Relaxed crystal structures

Mn4Co3Ni3Si2 (P-6m2), relaxed in r2SCAN:
{"group": "P-6m2", "cell": {"a": 4.727, "c": 7.481}, "sites": [["Mn", "2h", "1/3", "2/3", 0.1879], ["Mn", "2i", "2/3", "1/3", 0.3167], ["Co", "3j", 0.8296, 0.1704, 0], ["Ni", "3k", 0.1702, 0.8298, 0.5], ["Si", "2g", 0, 0, 0.2584]]}
